Relaxed point defects in Ca2SeO (Pmmm)

Each is one defect in a periodic cell, named by the atoms that it adds and removes. Nearby atoms may have rearranged, and its site needn't be the most stable one. Unless it was free, the lattice is the bulk crystal's, which may come from another functional.

One O vacancy (Ca64O31Se32, charge +2), relaxed in r2SCAN:
127
Lattice="7.9622 -4.6042 0 -7.9622 -4.6042 0 0 0 -35.76" pbc="T T T"
Se -1.936 -6.988 -35.664
Se 1.936 -6.98 -35.667
Se -1.936 -2.224 -35.668
Se 1.937 -2.217 -35.665
O -3.93 -4.603 -33.427
O 0.002 -4.603 -33.401
O 3.933 -4.603 -33.427
Ca -3.979 -6.905 -33.333
Ca -3.98 -2.301 -33.332
Ca 0.002 -6.797 -33.166
Ca 0.001 -2.409 -33.166
Ca -2.019 -4.603 -32.159
Ca 2.022 -4.603 -32.159
O -2.004 -6.938 -32.044
O 2.008 -6.939 -32.043
Ca -5.663 -4.604 -31.98
Ca 5.667 -4.602 -31.98
O -2.005 -2.267 -32.044
O 2.007 -2.268 -32.044
Se -7.96 -4.603 -30.027
Se 0.001 -4.603 -29.772
Ca -1.971 -6.879 -29.654
Ca 1.975 -6.878 -29.654
Se -3.955 -4.603 -29.669
Se 3.957 -4.602 -29.669
Ca -1.972 -2.327 -29.655
Ca 1.974 -2.327 -29.654
O -1.973 -6.911 -27.423
O 1.976 -6.911 -27.423
O -1.974 -2.295 -27.424
O 1.976 -2.294 -27.423
Ca -5.957 -4.603 -27.113
Ca -1.98 -4.603 -27.107
Ca 1.982 -4.603 -27.107
Ca 5.96 -4.603 -27.113
Ca -3.98 -6.905 -26.133
Ca 0.001 -6.907 -26.118
Ca -3.98 -2.301 -26.133
Ca 0.001 -2.299 -26.118
O -7.961 -4.603 -26.003
O -3.976 -4.603 -25.978
O 0.001 -4.603 -25.974
O 3.978 -4.603 -25.979
Se -1.99 -6.908 -23.793
Se 1.992 -6.908 -23.793
Se -1.99 -2.298 -23.794
Se 1.992 -2.298 -23.793
Ca 0 -9.207 -23.661
Ca -3.978 -4.603 -23.654
Ca 0 -4.603 -23.655
Ca 3.981 -4.603 -23.655
Ca -1.993 -6.906 -20.771
Ca 1.994 -6.906 -20.771
Se -3.979 -4.603 -20.789
Se -0.002 -4.604 -20.79
Se 3.983 -4.604 -20.789
Se 7.961 -4.603 -20.795
Ca -1.993 -2.301 -20.773
Ca 1.994 -2.301 -20.771
Se -1.988 -6.906 -17.878
Se 1.989 -6.906 -17.884
Ca -7.959 -4.603 -17.861
Ca -3.984 -4.604 -17.859
Ca 0.003 -4.605 -17.859
Ca 3.978 -4.604 -17.859
Se -1.989 -2.302 -17.883
Se 1.99 -2.302 -17.881
Ca -1.994 -6.906 -14.954
Ca 1.994 -6.906 -14.958
Se -3.98 -4.604 -14.968
Se -0.001 -4.604 -14.968
Se 3.982 -4.604 -14.97
Ca -1.995 -2.302 -14.955
Ca 1.995 -2.302 -14.956
Se -0.001 -0.001 -14.969
Ca -3.981 -4.604 -12.075
Ca -0.001 -4.604 -12.072
Ca 3.983 -4.604 -12.075
Ca 0 0 -12.074
Se -1.989 -6.906 -11.981
Se 1.989 -6.906 -11.983
Se -1.989 -2.303 -11.982
Se 1.989 -2.303 -11.982
O -3.982 -4.604 -9.778
O 0 -4.604 -9.775
O 3.982 -4.604 -9.779
O 0 0 -9.78
Ca 0 -6.906 -9.609
Ca -3.981 -2.302 -9.61
Ca 0 -2.301 -9.609
Ca 3.981 -2.302 -9.61
Ca -5.974 -4.604 -8.612
Ca -1.992 -4.604 -8.617
Ca 1.992 -4.604 -8.617
Ca 5.974 -4.604 -8.613
O -1.991 -6.904 -8.348
O 1.991 -6.904 -8.349
O -1.991 -2.303 -8.349
O 1.991 -2.303 -8.349
Ca -1.997 -6.901 -6.104
Ca 1.997 -6.901 -6.104
Ca -1.997 -2.306 -6.104
Ca 1.997 -2.306 -6.104
Se -3.98 -4.603 -6.029
Se 0 -4.604 -5.988
Se 3.98 -4.604 -6.028
Se 0 0 -6.021
O -2.019 -6.903 -3.736
O 2.021 -6.904 -3.736
Ca -5.93 -4.603 -3.651
Ca 5.931 -4.603 -3.651
O -2.02 -2.303 -3.736
O 2.021 -2.303 -3.736
Ca -2.02 -4.603 -3.616
Ca 2.022 -4.603 -3.616
Ca 0.001 -6.879 -2.681
Ca 0 -2.327 -2.681
Ca -3.981 -6.905 -2.553
Ca -3.981 -2.301 -2.552
O 0 -9.207 -2.438
O -3.967 -4.603 -2.285
O 0.001 -4.603 -2.312
O 3.968 -4.603 -2.285
Ca -7.961 -4.603 -0.334
Ca 0.001 -4.602 -0.056
Ca -3.959 -4.601 -0.024
Ca 3.96 -4.604 -0.024

One O vacancy (Ca64O31Se32, charge +1, atomic moments summing to 0.2 μB), relaxed in r2SCAN:
127
Lattice="7.9622 -4.6042 0 -7.9622 -4.6042 0 0 0 -35.76" pbc="T T T"
Se -1.967 -6.936 -35.717
Se 1.969 -6.935 -35.724
Se -1.968 -2.272 -35.719
Se 1.967 -2.269 -35.715
O -3.955 -4.603 -33.429
O 0.002 -4.603 -33.429
O 3.958 -4.603 -33.43
Ca -3.98 -6.905 -33.307
Ca -3.98 -2.301 -33.307
Ca 0.002 -6.853 -33.204
Ca 0.001 -2.353 -33.203
Ca -2.007 -4.603 -32.19
Ca 2.01 -4.602 -32.19
Ca -5.798 -4.603 -32.084
Ca 5.801 -4.602 -32.084
O -1.998 -6.919 -32.039
O 2.001 -6.92 -32.039
O -1.998 -2.286 -32.039
O 2 -2.286 -32.038
Se -7.961 -4.603 -29.833
Ca -1.98 -6.886 -29.687
Ca 1.983 -6.886 -29.688
Se -3.971 -4.603 -29.707
Se 0.001 -4.604 -29.743
Se 3.974 -4.601 -29.709
Ca -1.981 -2.32 -29.688
Ca 1.982 -2.32 -29.686
O -1.983 -6.906 -27.423
O 1.986 -6.906 -27.424
O -1.984 -2.301 -27.423
O 1.986 -2.301 -27.423
Ca -5.969 -4.603 -27.187
Ca -1.986 -4.603 -27.17
Ca 1.988 -4.603 -27.169
Ca 5.971 -4.603 -27.187
Ca -3.98 -6.905 -26.174
Ca 0.002 -6.906 -26.166
Ca 3.982 -6.905 -26.174
Ca 0.001 -2.299 -26.166
O 0.001 -9.206 -26.009
O -3.982 -4.602 -26
O 0.001 -4.603 -25.995
O 3.985 -4.602 -26
Se -1.989 -6.906 -23.793
Se 1.99 -6.905 -23.793
Se -1.989 -2.301 -23.793
Se 1.99 -2.302 -23.794
Ca -7.959 -4.603 -23.702
Ca -3.983 -4.603 -23.699
Ca 0.002 -4.604 -23.696
Ca 3.981 -4.603 -23.699
Ca -1.999 -6.906 -20.785
Ca 2 -6.905 -20.789
Se -7.958 -4.603 -20.8
Se -3.983 -4.605 -20.801
Se 0.002 -4.603 -20.798
Se 3.979 -4.604 -20.8
Ca -2 -2.302 -20.786
Ca 2 -2.302 -20.791
Se -1.988 -6.906 -17.882
Se 1.989 -6.906 -17.879
Ca -3.971 -4.604 -17.873
Ca -0.008 -4.603 -17.869
Ca 3.99 -4.603 -17.872
Ca 7.954 -4.604 -17.869
Se -1.986 -2.302 -17.884
Se 1.987 -2.302 -17.885
Ca -1.996 -6.906 -14.956
Se -7.959 -4.603 -14.961
Se -3.984 -4.604 -14.962
Se 0.004 -4.604 -14.961
Se 3.978 -4.604 -14.961
Ca -1.995 -2.302 -14.959
Ca 1.995 -2.302 -14.955
Ca 1.996 -6.906 -14.95
Se -1.99 -6.906 -11.974
Se 1.991 -6.906 -11.972
Ca -3.982 -4.604 -12.048
Ca 0.001 -4.603 -12.047
Ca 3.981 -4.603 -12.048
Se -1.99 -2.302 -11.973
Se 1.99 -2.302 -11.973
Ca 0.001 0 -12.048
O -3.981 -4.604 -9.76
O 0 -4.604 -9.76
O 3.982 -4.604 -9.76
O 0 0 -9.761
Ca 0 -6.906 -9.576
Ca -3.981 -2.302 -9.576
Ca 0 -2.302 -9.576
Ca 3.981 -2.302 -9.576
Ca -5.972 -4.603 -8.562
Ca -1.991 -4.603 -8.565
Ca 1.991 -4.603 -8.565
Ca 5.973 -4.603 -8.562
O -1.99 -6.905 -8.343
O 1.99 -6.905 -8.343
O -1.99 -2.302 -8.343
O 1.991 -2.302 -8.342
Ca -1.994 -6.903 -6.07
Ca 1.994 -6.904 -6.07
Ca -1.994 -2.303 -6.069
Ca 1.994 -2.303 -6.068
Se -3.979 -4.604 -6.03
Se 0 -4.603 -6.018
Se 3.98 -4.603 -6.03
Se 0 0.001 -6.022
O -2.002 -6.905 -3.73
O 2.003 -6.904 -3.73
O -2.001 -2.302 -3.73
O 2.003 -2.302 -3.729
Ca -5.949 -4.603 -3.597
Ca -2.004 -4.603 -3.582
Ca 2.005 -4.603 -3.583
Ca 5.95 -4.603 -3.597
Ca 0.001 -6.889 -2.587
Ca 0.001 -2.317 -2.587
Ca -3.98 -6.905 -2.529
Ca 3.982 -6.905 -2.53
O -7.961 -4.603 -2.371
O -3.975 -4.603 -2.308
O 0.001 -4.603 -2.321
O 3.976 -4.603 -2.308
Ca 0 -9.207 -0.185
Ca -3.972 -4.604 -0.018
Ca 0.001 -4.604 -0.026
Ca 3.973 -4.602 -0.018

One Se vacancy (Ca64O32Se31, charge +2), relaxed in r2SCAN:
127
Lattice="7.9622 -4.6042 0 -7.9622 -4.6042 0 0 0 -35.76" pbc="T T T"
Se -1.99 -6.906 -35.754
Se -1.989 -2.302 -35.754
O -7.961 -4.604 -33.459
O -3.983 -4.604 -33.459
O 0.001 -4.604 -33.459
O 3.979 -4.604 -33.459
Ca 0.001 -6.906 -33.29
Ca 3.98 -6.906 -33.292
Ca 0.001 -2.302 -33.292
Ca 3.98 -2.302 -33.292
Ca -5.972 -4.604 -32.275
Ca -1.991 -4.603 -32.279
Ca 1.99 -4.603 -32.275
Ca 5.971 -4.603 -32.279
O -1.991 -6.905 -32.067
O 1.99 -6.906 -32.064
O -1.991 -2.301 -32.067
O 1.99 -2.301 -32.066
Ca -1.992 -6.905 -29.796
Ca 1.99 -6.905 -29.792
Ca -1.991 -2.301 -29.795
Ca 1.99 -2.301 -29.793
Se -3.982 -4.603 -29.726
Se 0 -4.603 -29.727
Se 3.98 -4.603 -29.727
Se -0.001 0.001 -29.727
O -1.995 -6.904 -27.455
O 1.988 -6.904 -27.456
O -1.99 -2.3 -27.455
O 1.989 -2.3 -27.453
Ca -5.974 -4.601 -27.302
Ca -1.993 -4.602 -27.308
Ca 1.989 -4.603 -27.302
Ca 5.969 -4.602 -27.308
Ca -3.983 -6.904 -26.304
Ca -0.007 -6.904 -26.308
Ca 3.983 -6.904 -26.307
Ca -0.001 -2.3 -26.306
O -3.98 -4.603 -26.015
O -0.006 -4.601 -26.015
O 3.983 -4.601 -26.015
O 7.956 -4.603 -26.015
Se 1.989 -6.904 -23.857
Se -1.983 -6.905 -23.753
Ca -3.976 -4.619 -23.803
Ca -0.011 -4.587 -23.803
Ca 3.987 -4.586 -23.803
Se -2.002 -2.3 -23.755
Se 1.985 -2.301 -23.767
Ca -0.011 -0.013 -23.803
Ca 1.993 -6.903 -21.079
Ca -1.964 -6.903 -20.884
Ca -2.034 -2.301 -20.886
Ca 1.995 -2.3 -20.895
Se 0.031 -9.176 -20.739
Se -4.018 -4.574 -20.739
Se 0.032 -4.631 -20.739
Se 3.947 -4.631 -20.74
Se -1.747 -6.903 -17.881
Ca -3.833 -4.882 -17.883
Ca -0.152 -4.325 -17.88
Ca 4.13 -4.324 -17.884
Se -2.236 -2.302 -17.879
Se 1.987 -2.3 -17.886
Ca -0.153 -0.273 -17.881
Se 0.03 -9.179 -15.028
Se -4.018 -4.572 -15.028
Se 0.031 -4.629 -15.027
Se 3.947 -4.633 -15.03
Ca -1.953 -6.903 -14.876
Ca -2.023 -2.301 -14.877
Ca 1.983 -2.3 -14.869
Ca 1.982 -6.904 -14.683
Se -1.98 -6.904 -12.008
Ca -3.974 -4.621 -11.959
Ca -0.011 -4.585 -11.96
Ca 3.989 -4.585 -11.96
Se -2.007 -2.301 -12.012
Se 1.99 -2.301 -11.998
Ca -0.012 -0.016 -11.96
Se 1.988 -6.905 -11.908
O -3.98 -4.604 -9.747
O -0.005 -4.602 -9.748
O 3.983 -4.601 -9.747
O 7.956 -4.603 -9.748
Ca -0.006 -6.905 -9.455
Ca -3.978 -2.3 -9.455
Ca -0.002 -2.301 -9.459
Ca 3.979 -2.3 -9.458
Ca -5.974 -4.602 -8.46
Ca -1.992 -4.603 -8.455
Ca 1.988 -4.604 -8.46
Ca 5.97 -4.603 -8.455
O -1.995 -6.905 -8.306
O 1.989 -6.905 -8.305
O -1.989 -2.301 -8.306
O 1.988 -2.3 -8.308
Ca -1.992 -6.906 -5.966
Ca 1.99 -6.905 -5.968
Se -3.982 -4.604 -6.035
Se -0.002 -4.603 -6.034
Se 3.98 -4.604 -6.034
Ca -1.992 -2.301 -5.965
Ca 1.99 -2.301 -5.967
Se -0.001 0 -6.034
O -1.991 -6.906 -3.693
O 1.99 -6.906 -3.696
O -1.991 -2.301 -3.693
O 1.99 -2.302 -3.694
Ca -5.971 -4.604 -3.483
Ca -1.991 -4.603 -3.483
Ca 1.991 -4.604 -3.483
Ca 5.971 -4.604 -3.483
Ca 0 -6.906 -2.469
Ca 3.98 -6.906 -2.468
Ca 0 -2.302 -2.468
Ca 3.981 -2.302 -2.469
O -3.981 -4.604 -2.301
O -0.001 -4.604 -2.302
O 3.982 -4.604 -2.301
O 7.961 -4.603 -2.301
Se 1.986 -6.906 -0.008
Ca -3.982 -4.603 0.001
Ca 0.001 -4.603 0
Ca 3.98 -4.605 0.001
Se 1.99 -2.301 -0.01
Ca 0 0 0

One Se vacancy (Ca64O32Se31, charge +1, atomic moments summing to 0.2 μB), loosely relaxed in r2SCAN:
127
Lattice="7.9622 -4.6042 0 -7.9622 -4.6042 0 0 0 -35.76" pbc="T T T"
Se -1.992 -6.905 -35.752
Se -1.992 -2.301 -35.754
O -3.982 -4.603 -33.445
O 0 -4.603 -33.445
O 3.98 -4.603 -33.445
O 0 0.001 -33.445
Ca 0 -6.905 -33.271
Ca 3.98 -6.905 -33.271
Ca 0 -2.301 -33.271
Ca 3.98 -2.301 -33.271
Ca -5.972 -4.603 -32.244
Ca -1.991 -4.603 -32.246
Ca 1.99 -4.603 -32.244
Ca 5.971 -4.603 -32.246
O -1.991 -6.905 -32.047
O 1.99 -6.905 -32.045
O -1.991 -2.301 -32.047
O 1.99 -2.301 -32.047
Ca -1.992 -6.905 -29.757
Ca 1.99 -6.905 -29.755
Ca -1.992 -2.301 -29.757
Ca 1.99 -2.301 -29.756
Se -0.001 -9.207 -29.721
Se -3.982 -4.603 -29.721
Se -0.001 -4.603 -29.721
Se 3.98 -4.603 -29.72
O -1.992 -6.905 -27.437
O 1.989 -6.905 -27.436
O -1.993 -2.301 -27.437
O 1.989 -2.301 -27.438
Ca -5.974 -4.602 -27.269
Ca -1.993 -4.603 -27.273
Ca 1.989 -4.603 -27.269
Ca 5.97 -4.603 -27.273
Ca -0.003 -6.904 -26.253
Ca 3.98 -6.904 -26.252
Ca -0.002 -2.3 -26.256
Ca 3.979 -2.3 -26.256
O -3.982 -4.602 -26.016
O -0.004 -4.602 -26.016
O 3.981 -4.602 -26.015
O 7.958 -4.602 -26.016
Se -1.994 -6.904 -23.769
Se 1.989 -6.905 -23.777
Ca -3.986 -4.606 -23.769
Ca 0.002 -4.599 -23.769
Ca 3.976 -4.599 -23.768
Se -1.99 -2.301 -23.765
Se 1.989 -2.301 -23.778
Ca 0.001 -0.002 -23.769
Ca 1.989 -6.905 -20.89
Ca 1.99 -2.3 -20.861
Se 0.015 -9.194 -20.763
Ca -1.975 -6.902 -20.84
Se -4.003 -4.59 -20.764
Se 0.018 -4.615 -20.764
Se 3.961 -4.616 -20.762
Ca -2.013 -2.303 -20.839
Se -1.864 -6.895 -17.883
Ca -3.91 -4.743 -17.882
Ca -0.076 -4.463 -17.883
Ca 4.06 -4.463 -17.882
Se -2.121 -2.309 -17.88
Se 1.987 -2.3 -17.889
Ca -0.083 -0.136 -17.883
Se 0.015 -9.194 -15
Se -4 -4.591 -14.999
Se 0.018 -4.616 -15
Se 3.963 -4.615 -15
Ca -1.977 -6.903 -14.924
Ca 1.993 -6.905 -14.872
Ca -2.014 -2.303 -14.923
Ca 1.992 -2.3 -14.908
Se -1.994 -6.905 -12
Se 1.989 -6.906 -11.99
Ca -3.986 -4.607 -11.995
Ca 0.001 -4.599 -11.995
Ca 3.976 -4.599 -11.996
Se -1.991 -2.301 -11.998
Se 1.988 -2.301 -11.989
Ca 0.001 -0.003 -11.995
O -3.982 -4.603 -9.747
O -0.004 -4.603 -9.747
O 3.981 -4.603 -9.748
O 7.958 -4.603 -9.748
Ca -0.003 -6.905 -9.51
Ca 3.98 -6.905 -9.51
Ca -0.002 -2.301 -9.506
Ca 3.979 -2.301 -9.506
Ca -5.974 -4.602 -8.493
Ca -1.993 -4.603 -8.489
Ca 1.988 -4.603 -8.493
Ca 5.97 -4.602 -8.489
O -1.992 -6.905 -8.325
O 1.988 -6.905 -8.326
O -1.993 -2.3 -8.325
O 1.989 -2.3 -8.325
Ca -1.992 -6.905 -6.005
Ca 1.99 -6.905 -6.005
Se -3.983 -4.603 -6.04
Se -0.001 -4.603 -6.039
Se 3.98 -4.603 -6.041
Se 7.961 -4.603 -6.039
Ca -1.992 -2.301 -6.005
Ca 1.99 -2.301 -6.006
O -1.992 -6.905 -3.714
O 1.99 -6.905 -3.714
O -1.991 -2.301 -3.714
O 1.99 -2.301 -3.715
Ca -5.972 -4.603 -3.516
Ca -1.991 -4.603 -3.516
Ca 1.99 -4.603 -3.516
Ca 5.971 -4.603 -3.516
Ca -3.982 -6.905 -2.49
Ca -0.002 -6.905 -2.49
Ca 3.981 -6.905 -2.49
Ca 0 -2.301 -2.49
O -0.001 -9.207 -2.314
O -3.982 -4.602 -2.314
O -0.001 -4.603 -2.314
O 3.981 -4.603 -2.314
Se 1.99 -6.906 0
Ca -3.982 -4.604 0.001
Ca -0.001 -4.603 0.001
Ca 3.98 -4.603 0.001
Ca 7.961 -4.603 0.001
Se 1.989 -2.302 -0.007

One Se vacancy (Ca64O32Se31, charge -1, atomic moments summing to 0.3 μB), loosely relaxed in r2SCAN:
127
Lattice="7.9622 -4.6042 0 -7.9622 -4.6042 0 0 0 -35.76" pbc="T T T"
Se 1.99 -6.904 -35.754
Se -1.989 -6.906 -35.75
Se -1.988 -2.302 -35.749
O 0 -9.207 -33.443
O -3.983 -4.603 -33.443
O -0.001 -4.603 -33.443
O 3.979 -4.603 -33.443
Ca -3.982 -6.905 -33.266
Ca -0.001 -6.905 -33.264
Ca 3.98 -6.905 -33.265
Ca -0.001 -2.301 -33.265
Ca -5.972 -4.603 -32.223
Ca -1.992 -4.603 -32.224
Ca 1.989 -4.603 -32.223
Ca 5.971 -4.603 -32.225
O -1.992 -6.905 -32.043
O 1.99 -6.905 -32.043
O -1.991 -2.3 -32.043
O 1.99 -2.301 -32.044
Ca -1.991 -6.904 -29.727
Ca 1.99 -6.905 -29.728
Se -3.982 -4.605 -29.744
Se 0 -4.603 -29.746
Se 3.983 -4.603 -29.748
Se 7.96 -4.603 -29.748
Ca -1.992 -2.302 -29.727
Ca 1.989 -2.301 -29.728
O -1.992 -6.905 -27.437
O 1.988 -6.905 -27.436
O -1.994 -2.3 -27.436
O 1.988 -2.3 -27.437
Ca -5.975 -4.603 -27.22
Ca -1.993 -4.603 -27.215
Ca 1.988 -4.602 -27.22
Ca 5.969 -4.602 -27.214
Ca 0 -6.904 -26.191
Ca 3.976 -6.904 -26.19
Ca -0.003 -2.3 -26.192
Ca 3.98 -2.3 -26.191
O -0.001 -9.206 -26.009
O -3.987 -4.602 -26.011
O 0 -4.603 -26.011
O 3.976 -4.603 -26.009
Se -1.992 -6.905 -23.796
Se 1.986 -6.905 -23.761
Se -1.989 -2.299 -23.797
Se 1.988 -2.302 -23.792
Ca 0 -9.197 -23.705
Ca -3.984 -4.592 -23.708
Ca 0 -4.612 -23.708
Ca 3.978 -4.613 -23.705
Ca -1.989 -6.902 -20.8
Se -3.971 -4.604 -20.805
Se -0.012 -4.604 -20.805
Se 3.993 -4.601 -20.804
Se 7.947 -4.605 -20.804
Ca -1.998 -2.305 -20.8
Ca 1.99 -2.301 -20.781
Ca 1.99 -6.905 -20.633
Se -1.933 -6.884 -17.884
Ca -4.026 -4.646 -17.885
Ca 0.039 -4.562 -17.882
Ca 3.95 -4.574 -17.885
Se -2.053 -2.325 -17.885
Se 1.988 -2.301 -17.887
Ca 0.027 -0.027 -17.882
Ca 1.985 -6.905 -15.133
Ca -1.983 -6.901 -14.963
Se -3.976 -4.607 -14.965
Se -0.009 -4.601 -14.962
Se 3.989 -4.598 -14.966
Se 7.951 -4.605 -14.965
Ca -1.993 -2.305 -14.962
Ca 1.984 -2.301 -14.984
Ca -0.001 -9.198 -12.058
Ca -3.984 -4.594 -12.056
Ca 0 -4.612 -12.058
Ca 3.978 -4.612 -12.057
Se -1.992 -6.906 -11.965
Se 1.989 -6.905 -11.999
Se -1.991 -2.302 -11.963
Se 1.988 -2.3 -11.97
O 0 -9.206 -9.753
O -3.986 -4.602 -9.753
O 0 -4.604 -9.754
O 3.976 -4.603 -9.752
Ca 0 -6.905 -9.571
Ca 3.977 -6.905 -9.571
Ca -0.003 -2.301 -9.57
Ca 3.979 -2.301 -9.57
Ca -5.974 -4.603 -8.541
Ca -1.992 -4.603 -8.548
Ca 1.987 -4.602 -8.541
Ca 5.97 -4.603 -8.547
O -1.991 -6.905 -8.327
O 1.989 -6.905 -8.328
O -1.994 -2.301 -8.326
O 1.988 -2.3 -8.325
Ca -1.991 -6.905 -6.035
Ca 1.989 -6.905 -6.035
Se -3.982 -4.604 -6.013
Se 0 -4.603 -6.012
Se 3.979 -4.603 -6.014
Ca -1.992 -2.301 -6.034
Ca 1.99 -2.301 -6.033
Se -0.001 0.001 -6.011
O -1.991 -6.905 -3.716
O 1.99 -6.905 -3.717
O -1.992 -2.301 -3.716
O 1.99 -2.301 -3.716
Ca -5.972 -4.603 -3.538
Ca -1.991 -4.603 -3.54
Ca 1.99 -4.603 -3.538
Ca 5.971 -4.603 -3.54
Ca -3.981 -6.905 -2.495
Ca 0 -6.905 -2.495
Ca 3.98 -6.905 -2.494
Ca -0.001 -2.301 -2.495
O -3.981 -4.602 -2.318
O -0.002 -4.603 -2.318
O 3.981 -4.603 -2.318
O 7.96 -4.603 -2.318
Ca 0 -9.207 0
Ca -3.981 -4.602 -0.001
Ca 0 -4.603 -0.001
Ca 3.981 -4.603 0
Se 1.991 -2.301 -0.006

One Ca vacancy (Ca63O32Se32, charge -2), relaxed in r2SCAN:
127
Lattice="7.9622 -4.6042 0 -7.9622 -4.6042 0 0 0 -35.76" pbc="T T T"
Ca -3.988 -4.631 -35.709
Ca 0.008 -4.574 -35.71
Ca 3.974 -4.575 -35.71
Ca 0.008 -0.029 -35.709
O -3.976 -4.622 -33.462
O 0.002 -4.585 -33.462
O 3.985 -4.585 -33.462
O 0.002 -0.018 -33.462
Ca 0.004 -6.906 -33.311
Ca -3.977 -2.302 -33.311
Ca 0.038 -2.302 -33.112
Ca 3.95 -2.301 -33.112
O 1.995 -6.906 -32.357
Ca -1.987 -4.604 -32.188
Ca 5.975 -4.603 -32.187
O -1.937 -6.906 -32.074
O -2.037 -2.301 -32.073
Ca 1.995 -4.723 -32.028
Ca -5.968 -4.484 -32.028
O 1.994 -2.301 -32.009
Ca -1.787 -6.904 -29.741
Se -3.916 -4.74 -29.738
Se -0.06 -4.466 -29.738
Se 4.047 -4.469 -29.738
Ca -2.186 -2.303 -29.741
Ca 1.994 -2.302 -29.738
Se -0.059 -0.134 -29.739
O 1.994 -2.302 -27.472
O -1.94 -6.906 -27.422
Ca 1.994 -4.72 -27.448
Ca -5.969 -4.488 -27.448
O -2.035 -2.302 -27.422
Ca -1.987 -4.604 -27.29
Ca 5.975 -4.604 -27.291
O 1.994 -6.906 -27.146
Ca 0.037 -2.302 -26.359
Ca 3.951 -2.302 -26.358
Ca 0.005 -6.906 -26.18
Ca -3.98 -2.302 -26.18
O -3.977 -4.621 -26.013
O 0.002 -4.587 -26.012
O 3.985 -4.587 -26.013
O 0.002 -0.017 -26.012
Ca -3.987 -4.635 -23.794
Ca 0.012 -4.574 -23.793
Ca 3.976 -4.573 -23.794
Ca 0.011 -0.031 -23.794
Se -1.981 -6.906 -23.73
Se 1.994 -6.907 -23.668
Se -1.993 -2.303 -23.73
Se 1.997 -2.303 -23.741
Ca -1.98 -6.907 -20.843
Ca 1.99 -6.907 -20.816
Se -3.976 -4.617 -20.761
Se -0.003 -4.591 -20.763
Se 3.987 -4.592 -20.761
Ca -1.996 -2.303 -20.84
Ca 1.99 -2.303 -20.84
Se -0.004 -0.013 -20.764
Se -1.989 -6.907 -17.851
Ca -3.978 -4.607 -17.891
Ca -0.004 -4.603 -17.892
Ca 3.985 -4.603 -17.891
Ca -0.003 -0.003 -17.893
Se 1.99 -6.906 -17.837
Se -1.992 -2.302 -17.847
Se 1.991 -2.304 -17.849
Ca -1.991 -6.907 -14.948
Ca 1.99 -6.907 -14.944
Se -3.981 -4.605 -14.942
Se -0.001 -4.603 -14.943
Se 3.981 -4.605 -14.942
Ca -1.993 -2.303 -14.947
Ca 1.992 -2.302 -14.943
Se -0.001 -0.002 -14.944
Se -1.989 -6.906 -11.971
Se 1.989 -6.907 -11.972
Ca -3.98 -4.605 -12.02
Ca -0.001 -4.604 -12.02
Ca 3.982 -4.603 -12.019
Se -1.989 -2.302 -11.974
Se 1.988 -2.302 -11.968
Ca -0.002 0 -12.02
O -3.982 -4.605 -9.753
O -0.001 -4.604 -9.754
O 3.98 -4.604 -9.753
O -0.001 0 -9.754
Ca 0 -6.906 -9.532
Ca -3.982 -2.302 -9.532
Ca -0.002 -2.302 -9.53
Ca 3.981 -2.302 -9.529
Ca -5.972 -4.604 -8.513
Ca -1.991 -4.604 -8.513
Ca 1.99 -4.604 -8.513
Ca 5.971 -4.604 -8.513
O -1.99 -6.906 -8.336
O 1.99 -6.906 -8.338
O -1.992 -2.302 -8.335
O 1.99 -2.302 -8.336
Se -3.983 -4.605 -6.08
Se -0.001 -4.602 -6.077
Se 3.98 -4.603 -6.08
Se 0 -0.001 -6.079
Ca -1.989 -6.906 -6.009
Ca 1.99 -6.906 -6.01
Ca -1.993 -2.302 -6.009
Ca 1.99 -2.302 -6.008
O 1.991 -6.906 -3.754
O -1.989 -6.906 -3.749
O -1.992 -2.301 -3.748
O 1.991 -2.301 -3.746
Ca -5.971 -4.6 -3.487
Ca -1.99 -4.603 -3.493
Ca 1.991 -4.607 -3.487
Ca 5.972 -4.603 -3.493
Ca -3.979 -6.905 -2.474
Ca 0.001 -6.905 -2.457
Ca 3.98 -6.905 -2.455
Ca -0.002 -2.301 -2.474
O -3.978 -4.608 -2.34
O -0.002 -4.599 -2.34
O 3.984 -4.599 -2.34
O -0.002 -0.003 -2.339
Se -1.983 -6.905 -0.08
Se 1.988 -6.905 -0.133
Se -1.994 -2.302 -0.08
Se 1.992 -2.301 -0.073
